Relaxed point defects in Cu3NbO4 (I-42m)

Each is one defect in a periodic cell, named by the atoms that it adds and removes. Nearby atoms may have rearranged, and its site needn't be the most stable one. Unless it was free, the lattice is the bulk crystal's, which may come from another functional.

One Nb vacancy (Cu24Nb7O32, net moment 5 μB), relaxed in r2SCAN:
63
Lattice="-9.3009 0 0 4.6504 4.6504 9.1373 0 18.6018 18.2746" pbc="T T T"
Cu -4.65 0 0
Cu 0.01 1.796 2.525
Cu -2.435 2.435 4.26
Nb -4.65 4.65 4.569
Nb 0 4.65 4.569
O -3.58 3.58 5.688
O 1.038 3.587 5.706
O -5.72 5.72 5.688
O -1.038 5.714 5.706
Cu 2.478 4.412 6.848
Cu -2.478 4.889 6.848
Cu -4.412 6.823 6.848
O -1.491 7.81 7.787
O 1.388 5.719 8.11
O -5.719 7.913 8.11
O -3.592 5.709 8.364
Nb -7.033 7.033 9.069
Cu -4.65 9.301 9.137
Nb -2.383 6.918 9.206
O 1.058 8.243 9.91
O -1.069 6.039 10.165
O -3.262 8.232 10.165
O 3.16 6.141 10.487
Cu 0.238 7.128 11.426
Cu 2.173 9.063 11.426
Cu -2.173 9.539 11.426
Cu -0.238 11.473 11.426
O -1.07 8.231 12.587
O 3.612 8.237 12.569
O -3.612 10.364 12.569
O 1.07 10.371 12.587
O -6.109 12.493 12.7
Cu -2.215 11.516 13.397
Nb 0 13.951 13.706
Cu 2.215 11.516 14.015
O -3.192 12.493 14.712
O 1.064 12.913 14.843
O -1.064 14.99 14.843
Cu -4.64 12.155 15.749
Cu -2.855 13.941 15.749
Cu -6.446 13.961 15.749
Cu -4.66 15.747 15.749
O -3.16 15.442 16.925
O 1.069 15.339 17.247
O -6.039 17.533 17.247
O -1.058 17.543 17.501
Cu -4.65 13.951 17.656
Nb -6.918 16.219 18.206
Nb -2.267 16.334 18.343
Cu 0 18.602 18.894
O 3.592 15.01 19.048
O -1.388 15.02 19.302
O -3.582 17.214 19.302
O 1.491 17.111 19.624
Cu -0.01 16.806 20.8
Cu -1.796 18.592 20.8
Cu 1.796 18.612 20.8
O 3.587 17.563 21.706
O -3.587 19.64 21.706
O 1.458 20.06 21.837
Cu 2.435 21.037 23.152
O -1.458 20.06 23.849
Cu 4.412 21.08 25.123

Ni in place of one Cu atom (Cu29Nb10NiO40, charge +1), loosely relaxed in r2SCAN:
80
Lattice="4.6504 0 9.1373 -9.3009 4.6504 0 -4.6504 -9.3009 0" pbc="T T T"
Ni -4.751 -8.728 0.014
Cu -9.243 0.371 0.003
Cu -4.565 0.359 0.007
Cu -9.215 -4.295 0.083
O -7.964 -5.955 1.016
O -3.364 -5.913 1.043
O -3.384 -1.269 0.997
O -8.046 -1.249 0.986
O -7.965 3.302 1.043
O -10.642 -3.547 1.231
O -5.944 -3.503 1.197
O -1.319 -3.512 1.189
O -5.94 1.071 1.223
O -1.418 0.99 1.269
Cu -4.633 -7.121 1.901
Cu -9.15 -2.519 2.148
Cu -12.207 -4.603 2.24
Cu -4.502 -2.504 2.22
Cu -9.15 2.113 2.18
Cu -4.49 2.159 2.156
Cu -7.472 -4.599 2.254
Cu -2.748 -4.582 2.284
Cu -7.458 0.033 2.284
Cu -2.877 0.003 2.339
O -5.543 -5.889 3.293
O -10.23 -1.186 3.362
O -5.617 -1.167 3.416
O -0.961 -1.23 3.401
O -5.587 3.458 3.376
O -3.493 -8.103 3.609
O -8.052 -3.451 3.657
O -3.422 -3.46 3.68
O -8.034 1.171 3.703
O -3.457 1.178 3.703
Cu -6.879 -6.586 4.533
Cu -2.272 -6.619 4.538
Nb -4.582 -4.761 4.511
Nb -9.224 -4.722 4.524
Nb 0.053 -0.095 4.538
Cu -6.911 -1.946 4.643
Cu -2.288 -1.926 4.644
Nb -9.218 -0.096 4.552
Nb -4.621 -0.072 4.615
Cu -6.885 2.71 4.622
O -10.37 -3.581 5.544
O -5.731 -3.635 5.536
O -1.082 1.061 5.549
O -1.072 -3.61 5.558
O -3.633 -5.86 5.75
O -8.246 -5.831 5.742
O -5.692 1.114 5.67
O -8.323 -1.227 5.823
O -3.694 -1.226 5.826
O 1.001 -1.195 5.783
Cu -6.831 -0.187 6.742
Cu -2.19 -0.189 6.728
Cu 2.478 -0.223 6.719
Cu -5.134 -6.94 6.814
Cu -6.788 -4.865 6.803
Cu -2.202 -4.842 6.761
Cu -5.207 -2.343 6.845
Cu -0.504 -2.297 6.82
Cu -0.53 -6.949 6.859
Cu -5.054 2.483 6.879
O 1.447 -3.436 7.94
O -3.272 1.147 7.933
O 1.366 1.13 7.903
O -7.965 -3.644 8
O -3.298 -3.509 7.951
O -1.096 -5.749 8.226
O -5.782 -1.188 8.244
O -1.091 -1.142 8.214
O -5.677 -5.814 8.259
O 3.651 -0.983 8.282
Nb -2.235 -7.095 9.06
Cu 0.12 -4.242 9.135
Nb -6.933 -2.465 9.117
Nb -2.263 -2.405 9.104
Nb 2.461 -2.335 9.097
Nb -2.205 2.207 9.115

Ni in place of one Cu atom (Cu29Nb10NiO40, charge -1), loosely relaxed in r2SCAN:
80
Lattice="4.6504 0 9.1373 -9.3009 4.6504 0 -4.6504 -9.3009 0" pbc="T T T"
Cu -4.61 -4.275 0.019
Nb -11.701 -2.47 0.034
Cu -4.557 0.372 0.02
Cu -9.211 -4.296 0.119
O -8.081 -1.222 0.949
O -7.902 -5.955 1.033
O -3.41 -5.781 1.009
O -3.436 -1.291 1.004
O -7.936 3.332 1.041
O -6.025 -8.289 1.211
O -1.352 -3.551 1.221
O -10.649 -3.501 1.248
O -5.994 -3.491 1.208
O -5.98 1.057 1.218
Cu -4.547 -7.093 2.051
Cu -4.476 2.129 2.063
Cu -9.171 2.172 2.076
Cu -12.249 -4.561 2.238
Cu -4.518 -2.555 2.218
Cu -9.109 -2.485 2.156
Cu -7.498 -4.603 2.276
Cu -2.851 0.018 2.279
Cu -7.527 0.064 2.255
Cu -2.818 -4.587 2.353
O -5.554 3.421 3.349
O -5.598 -5.858 3.356
O -10.237 -1.171 3.357
O -5.624 -1.181 3.381
O -0.942 -1.244 3.397
O -3.495 -8.097 3.659
O -8.059 -3.457 3.674
O -3.428 -3.434 3.739
O -8.056 1.189 3.683
O -3.42 1.179 3.671
Cu -2.274 -6.58 4.55
Nb -9.23 -4.755 4.52
Nb -4.6 -4.76 4.545
Nb -9.217 -0.091 4.544
Nb -4.601 -0.083 4.541
Nb 0.058 -0.112 4.549
Cu -6.894 -6.613 4.596
Cu -6.9 2.753 4.57
Cu -6.898 -1.937 4.65
Cu -2.268 -1.916 4.654
O -1.051 -3.569 5.541
O -10.384 -3.537 5.453
O -5.722 1.114 5.53
O -5.745 -3.617 5.564
O -1.085 1.042 5.565
O -8.306 -5.872 5.77
O -3.661 -5.882 5.781
O -8.306 -1.197 5.811
O -3.695 -1.201 5.809
O 1.059 -1.158 5.796
Cu -2.211 -4.787 6.665
Cu -2.187 -0.22 6.744
Cu -6.773 -4.977 6.757
Cu -0.471 -2.267 6.824
Cu -6.769 -0.081 6.762
Cu 2.652 -0.067 6.789
Cu -5.118 -6.989 6.857
Cu -0.486 -6.965 6.859
Cu -5.225 -2.304 6.859
Cu -5.09 2.332 6.9
O -7.877 -3.666 7.899
O -3.34 -3.479 7.936
O 1.329 -3.458 7.913
O -3.293 1.155 7.92
O 1.329 1.171 7.884
O -1.159 -5.684 8.152
O -5.892 -1.193 8.24
O -1.097 -1.142 8.235
O -5.654 -5.821 8.279
O 3.535 -1.151 8.257
Nb -2.179 -7.101 9.025
Ni -0.016 -8.516 9.052
Nb -2.292 -2.403 9.097
Nb 2.368 -2.418 9.119
Cu -4.649 0.38 9.102
Nb -2.218 2.209 9.103

Ni in place of one Cu atom (Cu29Nb10NiO40, atomic moments summing to 1 μB), loosely relaxed in r2SCAN:
80
Lattice="4.6504 0 9.1373 -9.3009 4.6504 0 -4.6504 -9.3009 0" pbc="T T T"
Cu -9.247 0.419 0.001
Cu -4.562 0.368 0.042
Cu -9.213 -4.28 0.079
O -7.966 -5.937 1.012
O -3.363 -5.917 1.014
O -3.38 -1.281 0.986
O -8.055 -1.217 0.956
O -7.933 3.358 1.033
O -1.351 -3.557 1.209
O -10.637 -3.532 1.237
O -5.967 -3.494 1.195
O -5.972 1.075 1.229
O -6.074 -8.258 1.283
Cu -4.606 -7.117 1.949
Cu -9.121 -2.477 2.132
Cu -4.481 2.136 2.136
Cu -9.196 2.202 2.072
Cu -7.503 -4.58 2.249
Cu -4.508 -2.528 2.21
Cu -12.191 -4.591 2.278
Cu -2.833 -4.601 2.29
Cu -2.892 -0.008 2.323
Cu -7.526 0.073 2.264
O -5.586 -5.867 3.335
O -10.23 -1.188 3.364
O -5.628 -1.185 3.392
O -0.965 -1.226 3.373
O -5.569 3.455 3.364
O -3.491 -8.08 3.628
O -3.427 -3.463 3.69
O -8.065 -3.448 3.667
O -8.07 1.187 3.688
O -3.44 1.175 3.694
Nb -4.597 -4.76 4.524
Nb -9.229 -4.727 4.533
Nb -9.225 -0.09 4.545
Nb 0.045 -0.09 4.524
Cu -6.906 -6.591 4.578
Cu -2.264 -6.587 4.564
Cu -6.911 -1.933 4.646
Cu -2.282 -1.932 4.631
Nb -4.612 -0.091 4.571
Cu -6.913 2.732 4.554
O -10.382 -3.582 5.538
O -5.738 -3.62 5.545
O -1.072 -3.576 5.537
O -1.086 1.06 5.545
O -5.699 1.106 5.601
O -3.651 -5.86 5.768
O -8.284 -5.829 5.78
O -8.324 -1.206 5.823
O -3.688 -1.223 5.808
O 1 -1.189 5.768
Cu -2.188 -4.812 6.718
Cu -6.808 -0.163 6.728
Cu -2.184 -0.189 6.719
Cu -5.131 -6.952 6.822
Cu -0.553 -6.934 6.844
Cu -6.791 -4.885 6.794
Cu -5.194 -2.324 6.838
Cu -0.51 -2.269 6.816
Cu 2.469 -0.216 6.753
Cu -5.129 2.425 6.87
O -3.31 -3.489 7.931
O 1.411 -3.475 7.939
O -3.269 1.158 7.924
O 1.339 1.15 7.908
O -7.943 -3.586 7.981
O -1.111 -5.736 8.22
O -5.763 -1.17 8.238
O -1.091 -1.131 8.224
O -5.665 -5.808 8.256
O 3.625 -1.049 8.282
Ni -0.12 -8.761 9.118
Nb -2.225 -7.093 9.059
Cu 0.076 -4.233 9.135
Nb -6.906 -2.448 9.103
Nb -2.275 -2.397 9.096
Nb 2.439 -2.386 9.095
Nb -2.204 2.22 9.103

Zr in place of one Nb atom (Cu30Nb9O40Zr, charge -1), loosely relaxed in r2SCAN:
80
Lattice="4.6504 0 9.1373 -9.3009 4.6504 0 -4.6504 -9.3009 0" pbc="T T T"
Cu -9.215 -4.152 0.015
Cu -4.958 -0.041 0.031
Nb -6.981 -6.977 0.099
Nb -11.597 -2.307 0.058
Nb -2.18 -2.33 0.059
Cu -0.398 -0.066 0.187
Nb -6.809 2.463 0.176
O -5.841 -3.548 0.85
O -8.159 -5.764 1.001
O -8.025 -1.155 0.976
O -3.48 -1.234 0.984
O -10.428 1.031 0.992
O -3.326 -5.768 1.097
O -10.64 -3.481 1.238
O -8.093 3.451 1.161
O -5.853 -7.96 1.291
O -5.613 1.467 1.303
Cu -6.771 -0.01 1.921
Cu -9.088 -2.434 1.98
Cu -5.159 -2.344 2.15
Cu -2.212 -0.542 2.246
Cu -4.611 -6.633 2.333
Cu -0.371 -2.398 2.305
Cu -7.013 -5.049 2.374
Cu -11.949 -4.645 2.482
Cu -2.282 -4.603 2.656
Cu -4.424 2.434 2.745
O -10.16 -1.177 3.269
O -8.114 1.089 3.273
O -8.225 -3.639 3.433
O -3.737 -3.48 3.361
O -3.329 0.907 3.384
O -5.665 -1.018 3.465
O -3.487 -7.924 3.579
O -0.917 -1.02 3.63
O -5.805 3.578 3.577
O -5.825 -5.797 3.705
Cu -2.266 -2.415 4.137
Cu -6.888 -2.425 4.189
Cu -2.275 -6.489 4.501
Nb -9.21 0.047 4.451
Nb -4.612 -4.663 4.622
Nb -9.307 -4.634 4.641
Nb -4.525 0.011 4.598
Cu -7.293 2.314 4.603
Zr 0.157 0.185 4.775
Cu -2.7 2.256 4.771
O -8.083 -1.172 5.363
O -10.496 -3.405 5.505
O -1.065 -3.541 5.595
O -3.529 -1.3 5.561
O -5.794 1.088 5.552
O -5.672 -3.503 5.688
O -3.698 -5.871 5.81
O -8.204 -5.636 5.848
O -1.241 1.152 5.792
O 1.4 -0.912 5.926
Cu 0.191 -2.333 6.41
Cu -2.153 -4.843 6.535
Cu -7.484 0.009 6.722
Cu -2.686 -0.068 6.814
Cu -4.54 1.837 6.806
Cu -7.03 -4.255 6.889
Cu -9.452 -2.958 6.994
Cu -5.029 -6.95 7.053
Cu -4.641 -2.343 7.228
Cu 2.459 0.057 7.362
O -3.208 -3.548 7.844
O -6.055 -1.161 7.916
O -1.182 -1.242 7.857
O -1.247 -6.002 8.013
O -5.633 3.217 7.996
O 1.322 -3.365 8.092
O -5.831 -5.614 8.238
O -3.219 1.328 8.213
O 1.133 1.259 8.187
O -8.173 -3.467 8.309
Cu 0.023 -4.701 8.664
Cu -4.591 -0.075 8.658
Nb -2.264 -2.303 9.01

Zr in place of one Nb atom (Cu30Nb9O40Zr, charge +1), loosely relaxed in r2SCAN:
80
Lattice="4.6504 0 9.1373 -9.3009 4.6504 0 -4.6504 -9.3009 0" pbc="T T T"
Nb -11.601 -2.312 0.03
Cu -4.925 -0.057 0.049
Nb -6.993 -6.988 0.082
Nb -2.187 -2.348 0.059
Cu -0.405 -0.092 0.186
Nb -6.82 2.455 0.177
O -5.835 -3.561 0.859
O -8.135 -5.777 1.014
O -8.005 -1.177 0.987
O -3.468 -1.247 0.997
O -10.435 1.017 0.996
O -3.36 -5.793 1.067
O -10.636 -3.488 1.201
O -8.091 3.451 1.173
O -5.864 -7.967 1.271
O -5.614 1.443 1.278
Cu -9.121 -2.434 1.981
Cu -6.765 -0.022 1.965
Cu -5.147 -2.343 2.154
Cu -6.943 -4.937 2.32
Cu -0.37 -2.393 2.279
Cu -2.213 -0.533 2.252
Cu -4.59 -6.671 2.357
Cu -11.879 -4.662 2.482
Cu -2.348 -4.641 2.636
Cu -4.433 2.423 2.732
O -10.188 -1.17 3.254
O -8.1 1.095 3.285
O -8.206 -3.616 3.42
O -3.728 -3.464 3.374
O -3.327 0.919 3.388
O -3.455 -7.93 3.517
O -5.673 -1.035 3.481
O -5.793 3.583 3.541
O -0.899 -1.032 3.618
O -5.818 -5.795 3.665
Cu -2.252 -2.412 4.176
Cu -6.894 -2.417 4.272
Nb -9.209 0.033 4.424
Cu -2.284 -6.507 4.495
Nb -4.629 -4.655 4.609
Nb -9.292 -4.62 4.617
Nb -4.52 0.006 4.592
Cu -7.27 2.319 4.622
Zr 0.162 0.188 4.756
Cu -2.655 2.255 4.772
O -8.091 -1.165 5.373
O -10.488 -3.401 5.487
O -1.053 -3.538 5.577
O -3.511 -1.278 5.573
O -5.77 1.099 5.555
O -5.683 -3.499 5.687
O -3.686 -5.858 5.783
O -8.19 -5.626 5.814
O -1.223 1.177 5.782
O 1.398 -0.924 5.895
Cu 0.176 -2.336 6.441
Cu -2.145 -4.837 6.545
Cu -7.464 0.009 6.719
Cu -2.643 -0.041 6.817
Cu -4.518 1.832 6.815
Cu -7.016 -4.267 6.903
Cu -9.454 -2.954 6.987
Cu -4.97 -6.971 7.053
Cu -4.63 -2.339 7.208
Cu 2.472 0.024 7.326
O -3.204 -3.554 7.831
O -1.156 -1.256 7.856
O -6.045 -1.158 7.898
O -1.247 -6.006 8.011
O -5.636 3.207 7.988
O 1.311 -3.379 8.082
O 1.142 1.242 8.134
O -5.84 -5.648 8.214
O -3.227 1.312 8.222
O -8.184 -3.487 8.302
Cu 0.028 -4.709 8.676
Cu -4.575 -0.134 8.736
Nb -2.252 -2.317 9.003
Cu -4.587 -4.174 9.101

Zr in place of one Nb atom (Cu30Nb9O40Zr, atomic moments summing to 1 μB), loosely relaxed in r2SCAN:
80
Lattice="4.6504 0 9.1373 -9.3009 4.6504 0 -4.6504 -9.3009 0" pbc="T T T"
Nb -11.591 -2.316 0.031
Cu -4.944 -0.045 0.039
Nb -6.984 -6.988 0.086
Nb -2.183 -2.338 0.063
Cu -0.399 -0.087 0.194
Nb -6.81 2.444 0.172
O -5.833 -3.556 0.856
O -8.132 -5.772 1.008
O -8.009 -1.166 0.983
O -3.474 -1.239 0.989
O -10.437 1.015 0.995
O -3.345 -5.791 1.069
O -10.631 -3.488 1.21
O -8.068 3.446 1.179
O -5.851 -7.959 1.281
O -5.6 1.455 1.286
Cu -6.76 -0.015 1.941
Cu -9.099 -2.434 1.978
Cu -5.157 -2.337 2.152
Cu -2.214 -0.538 2.248
Cu -6.946 -4.953 2.325
Cu -0.369 -2.395 2.275
Cu -4.583 -6.657 2.354
Cu -11.872 -4.659 2.49
Cu -2.344 -4.639 2.644
Cu -4.422 2.433 2.741
O -10.179 -1.17 3.253
O -8.098 1.089 3.274
O -8.205 -3.625 3.425
O -3.741 -3.47 3.36
O -3.326 0.913 3.383
O -3.458 -7.934 3.522
O -5.671 -1.026 3.477
O -5.794 3.587 3.546
O -0.901 -1.035 3.621
O -5.817 -5.799 3.675
Cu -2.252 -2.438 4.163
Cu -6.892 -2.419 4.262
Nb -9.207 0.038 4.428
Cu -2.28 -6.496 4.492
Nb -4.624 -4.656 4.613
Nb -9.288 -4.624 4.626
Nb -4.516 0.007 4.592
Cu -7.29 2.314 4.608
Zr 0.151 0.187 4.764
Cu -2.686 2.26 4.775
O -8.094 -1.166 5.374
O -10.483 -3.394 5.484
O -5.783 1.096 5.542
O -1.053 -3.541 5.586
O -3.519 -1.291 5.566
O -5.675 -3.501 5.693
O -3.691 -5.865 5.788
O -8.191 -5.623 5.832
O -1.239 1.17 5.78
O 1.399 -0.914 5.893
Cu 0.178 -2.333 6.423
Cu -2.148 -4.841 6.537
Cu -7.477 0.015 6.72
Cu -2.668 -0.053 6.82
Cu -4.538 1.798 6.817
Cu -7.011 -4.264 6.906
Cu -9.452 -2.959 6.991
Cu -4.981 -6.979 7.053
Cu -4.63 -2.34 7.221
Cu 2.479 0.028 7.332
O -3.199 -3.55 7.832
O -6.057 -1.162 7.886
O -1.161 -1.249 7.855
O -1.245 -6.007 8.008
O -5.629 3.205 7.99
O 1.314 -3.37 8.086
O 1.148 1.245 8.148
O -5.835 -5.647 8.22
O -3.232 1.314 8.22
O -8.181 -3.488 8.309
Cu 0.031 -4.712 8.67
Cu -4.589 -0.137 8.714
Nb -2.254 -2.309 9.006
Cu -4.576 -4.168 9.108

One O vacancy (Cu24Nb8O31), relaxed in r2SCAN:
63
Lattice="-9.3009 0 0 4.6504 4.6504 9.1373 0 18.6018 18.2746" pbc="T T T"
O -6.053 1.174 1.217
Cu -4.819 2.126 2.4
Cu 0.203 1.947 2.713
O -3.348 3.542 5.494
O -0.979 5.55 5.513
O 1.267 3.562 5.596
Cu -6.361 4.747 6.849
Cu -2.442 4.956 6.855
Cu -4.345 6.859 6.855
Cu -0.61 6.868 6.907
O 1.313 5.887 8.042
Cu -0.014 4.636 8.226
O -3.57 5.73 8.278
O -1.18 8.121 8.299
Nb 2.242 7.06 9.14
Nb -2.388 6.913 9.241
O 3.357 6.042 10.224
O 1.092 7.971 10.323
O -1.33 10.392 10.323
O -3.476 7.899 10.354
Cu -7.035 9.389 11.111
Cu -2.524 9.132 11.538
O 3.58 8.22 12.424
O -0.989 8.312 12.611
O 1.123 10.424 12.63
O -3.531 10.473 12.632
O -5.896 12.705 12.908
Nb -4.508 9.162 13.544
Nb 0.049 9.35 13.722
Cu -2.419 12.092 13.654
Nb -4.71 13.892 13.786
Cu 2.187 11.488 14.124
O -1.109 10.603 14.632
O 0.9 12.973 14.65
O -3.788 12.715 14.959
O -5.887 14.814 14.959
Cu -2.445 14.05 15.585
Cu 2.218 13.342 16.044
O -1.417 12.784 17.095
O -3.35 15.252 17.15
O -5.817 17.185 17.095
O 1.236 15.264 17.18
O -1.232 17.369 17.298
Cu -0.014 13.937 17.364
Nb 2.41 16.193 18.278
Cu -4.394 14.208 18.432
Nb -2.318 16.284 18.403
Cu 0.06 18.662 19.026
O 1.391 17.309 19.362
O -1.145 15.354 19.517
O -3.248 17.457 19.517
Cu -4.562 16.217 20.248
Cu 0.019 16.695 20.686
Cu -1.907 18.621 20.686
Cu 1.947 18.804 20.988
O 3.57 17.531 21.561
O -3.479 19.721 21.769
Nb -4.79 18.744 22.682
Cu 1.917 20.519 22.761
Cu -1.859 20.834 22.791
O 3.562 19.868 23.87
Cu 0.098 20.808 24.723
Cu -4.553 21.542 25.123

One interstitial H atom (Cu30HNb10O40, charge +1), loosely relaxed in r2SCAN:
81
Lattice="4.6504 0 9.1373 -9.3009 4.6504 0 -4.6504 -9.3009 0" pbc="T T T"
Nb -7.023 -6.946 0.029
Cu -9.289 -4.105 0.038
Nb -2.208 -2.317 0.048
Nb -11.607 -2.286 0.06
Cu -4.953 -0.024 0.064
Cu -0.417 -0.05 0.125
Nb -6.824 2.427 0.157
O -5.805 -3.497 0.815
O -8.212 -5.708 0.882
O -8.059 -1.155 1.019
O -3.464 -1.219 1.006
O -10.481 1.032 1.005
O -3.337 -5.754 1.12
O -8.205 3.404 1.056
O -5.916 -7.962 1.226
O -10.667 -3.457 1.276
O -5.63 1.437 1.296
Cu -6.768 -0.079 2.008
Cu -4.838 -6.448 2.137
Cu -9.173 -2.356 2.11
Cu -5.152 -2.292 2.122
Cu -2.176 -0.454 2.223
Cu -7.136 -5.222 2.337
Cu -11.622 -5.087 2.275
Cu -0.435 -2.44 2.326
Cu -2.351 -4.596 2.654
Cu -4.431 2.352 2.738
O -3.503 -8.137 3.221
H -2.766 -7.505 3.33
O -3.791 -3.407 3.283
O -8.151 1.086 3.281
O -8.144 -3.665 3.42
O -10.337 -1.187 3.416
O -3.261 0.904 3.414
O -5.602 -0.977 3.492
O -0.879 -1.03 3.632
O -5.726 3.557 3.602
O -5.852 -5.745 3.67
Cu -6.948 -2.282 4.034
Cu -2.322 -2.629 4.368
Nb -9.24 0.028 4.446
Nb -9.189 -4.662 4.644
Nb -4.686 -4.536 4.575
Nb -4.462 0.025 4.64
Nb 0.218 0.104 4.64
Cu -7.223 2.24 4.604
Cu -2.618 2.221 4.758
Cu -2.233 -6.62 5.235
O -8.114 -1.181 5.37
O -10.423 -3.45 5.48
O -5.761 1.115 5.547
O -5.73 -3.396 5.644
O -0.937 -3.401 5.591
O -3.436 -1.298 5.574
O -0.951 1.148 5.643
O -3.718 -5.647 5.801
O 1.416 -0.847 5.761
O -8.103 -5.668 5.853
Cu -2.151 -4.532 6.589
Cu 0.3 -2.234 6.633
Cu -7.493 -0.008 6.726
Cu -4.514 1.801 6.82
Cu -6.951 -4.289 6.905
Cu -2.74 -0.106 6.903
Cu -5.039 -6.901 7.005
Cu -9.41 -2.944 6.995
Cu -4.714 -2.297 7.237
Cu 2.451 0.032 7.383
O -1.272 -5.99 7.942
O -3.275 -3.466 7.888
O -1.167 -1.21 7.861
O -6.127 -1.12 7.883
O -5.674 3.199 7.932
O 1.285 -3.353 8.068
O 1.126 1.258 8.098
O -5.881 -5.645 8.191
O -3.236 1.259 8.211
O -8.157 -3.472 8.315
Cu -0.021 -4.717 8.683
Cu -4.659 -0.193 8.833
Nb -2.258 -2.257 9.04

One interstitial H atom (Cu30HNb10O40, charge -1), loosely relaxed in r2SCAN:
81
Lattice="4.6504 0 9.1373 -9.3009 4.6504 0 -4.6504 -9.3009 0" pbc="T T T"
Nb -11.717 -2.278 0.055
Nb -2.103 -2.271 0.143
Cu -4.881 -0.191 0.105
Cu -0.159 -0.201 0.219
Nb -6.607 2.284 0.185
O -5.807 -3.52 0.783
O -8.35 -5.51 0.886
O -8.054 -1.147 0.898
O -3.372 -1.265 1.141
O -10.427 1.072 1.12
O -6.399 -7.616 1.178
O -3.432 -5.766 1.172
O -10.666 -3.336 1.254
O -5.385 1.292 1.308
O -7.696 3.102 1.423
H 0.052 0.39 1.692
Cu -6.762 -0.139 1.999
Cu -8.924 -2.391 2.106
Cu -5.116 -2.309 2.088
Cu -1.902 -0.173 2.079
Cu -4.664 -7.13 2.164
Cu -12.203 -4.373 2.16
Cu -0.183 -2.299 2.323
Cu -7.216 -5.212 2.407
Cu -2.27 -4.616 2.658
Cu -4.491 2.318 2.893
O -3.738 -3.433 3.246
O -10.17 -1.195 3.301
O -8.068 0.991 3.338
O -5.749 -5.788 3.492
O -8.277 -3.681 3.488
O -5.628 -1.049 3.523
O -3.263 0.852 3.473
O -0.958 -1.097 3.743
O -5.802 3.49 3.708
O -3.543 -8.029 3.788
Cu -6.977 -2.357 4.015
Cu -2.319 -2.698 4.424
Cu -2.268 -6.504 4.533
Nb -4.637 -4.634 4.487
Nb -9.211 0.011 4.503
Cu -7.235 2.251 4.623
Nb -9.331 -4.677 4.718
Nb -4.488 -0.027 4.66
Cu -2.719 2.289 4.716
Nb 0.062 0.088 4.823
O -1.224 -8.079 5.54
O -8.123 -1.211 5.463
O -5.702 -3.508 5.557
O -3.488 -1.343 5.62
O -5.753 1.05 5.622
O -3.747 -5.822 5.736
O -0.937 -3.448 5.666
O 1.321 -0.926 5.844
O -1.21 1.128 5.781
O -8.131 -5.63 5.879
Cu -2.31 -4.647 6.31
Cu 0.361 -2.411 6.76
Cu -7.498 0.014 6.782
Cu -6.884 -4.252 6.93
Cu -2.691 -0.086 6.872
Cu -4.508 1.822 6.862
Cu -0.184 -7.435 6.997
Cu -4.898 -6.918 7.036
Cu -4.772 -2.309 7.161
Cu 2.508 0.027 7.317
O -3.281 -3.48 7.791
O -1.31 -5.829 7.857
O -1.137 -1.261 7.863
O -6.108 -1.107 7.977
O 1.124 1.243 8
O -5.592 3.279 7.98
O -5.895 -5.666 8.177
O -8.193 -3.498 8.229
O 1.408 -3.361 8.19
O -3.175 1.269 8.257
Cu -4.626 -0.055 8.708
Cu 0.07 -4.855 8.871
Nb -2.604 -6.687 8.987
Nb -2.276 -2.328 8.975
Cu -4.734 -4.028 9.078

One interstitial H atom (Cu30HNb10O40, atomic moments summing to 0.9 μB), loosely relaxed in r2SCAN:
81
Lattice="4.6504 0 9.1373 -9.3009 4.6504 0 -4.6504 -9.3009 0" pbc="T T T"
Nb -11.68 -2.333 0.133
Nb -2.217 -2.328 0.072
Cu -4.93 -0.065 0.061
Cu -0.224 0.016 0.223
Nb -6.801 2.378 0.187
O -5.795 -3.501 0.791
O -8.224 -5.689 0.928
O -8.105 -1.156 0.906
O -3.464 -1.223 1.02
O -10.444 1.057 1.021
O -6.108 -7.96 1.193
O -3.315 -5.678 1.191
O -10.474 -3.339 1.236
O -8.073 3.29 1.226
O -5.615 1.383 1.316
H -3.691 -8.238 1.414
Cu -6.831 -0.119 1.985
Cu -5.171 -2.307 2.137
Cu -4.548 -7.09 2.244
Cu -8.796 -2.389 2.218
Cu -11.857 -4.493 2.293
Cu -0.41 -2.381 2.334
Cu -2.194 -0.439 2.254
Cu -7.119 -5.292 2.409
Cu -2.267 -4.598 2.664
Cu -4.578 2.401 2.822
O -3.767 -3.437 3.27
O -10.167 -1.19 3.314
O -8.139 1.078 3.345
O -3.369 0.959 3.423
O -5.674 -5.858 3.503
O -8.194 -3.742 3.513
O -5.655 -0.999 3.503
O -5.919 3.667 3.491
O -0.885 -0.997 3.629
O -3.503 -8.021 3.813
Cu -6.951 -2.351 4.095
Cu -2.331 -2.723 4.434
Cu -2.267 -6.484 4.535
Nb -4.63 -4.635 4.539
Nb -9.224 0.026 4.505
Nb -4.519 0.024 4.634
Nb -9.378 -4.673 4.663
Cu -7.269 2.249 4.681
Nb 0.116 0.083 4.83
Cu -2.593 2.273 4.809
O -8.123 -1.215 5.432
O -10.509 -3.411 5.529
O -3.473 -1.314 5.533
O -5.706 -3.493 5.589
O -5.779 1.128 5.574
O -0.958 -3.438 5.674
O -3.732 -5.83 5.77
O -8.297 -5.726 5.847
O -1.187 1.071 5.786
O 1.38 -0.907 5.879
Cu -2.268 -4.694 6.38
Cu 0.305 -2.341 6.731
Cu -6.94 -4.467 6.771
Cu -7.559 -0.063 6.81
Cu -2.781 -0.133 6.882
Cu -4.55 1.812 6.883
Cu -5.063 -6.856 6.961
Cu -9.434 -2.89 6.986
Cu -4.744 -2.312 7.16
Cu 2.474 0.07 7.392
O -3.247 -3.483 7.788
O -1.301 -5.902 7.904
O -1.183 -1.221 7.865
O -6.143 -1.207 7.964
O -8.064 -3.483 8.143
O 1.29 -3.418 8.149
O 1.091 1.294 8.063
O -5.667 3.276 8.051
O -5.89 -5.646 8.245
O -3.219 1.256 8.223
Cu -4.685 -0.116 8.719
Cu 0.007 -4.994 9.047
Nb -2.28 -2.31 8.994
Nb -2.427 -6.879 9.106
Cu -4.589 -4.144 9.082
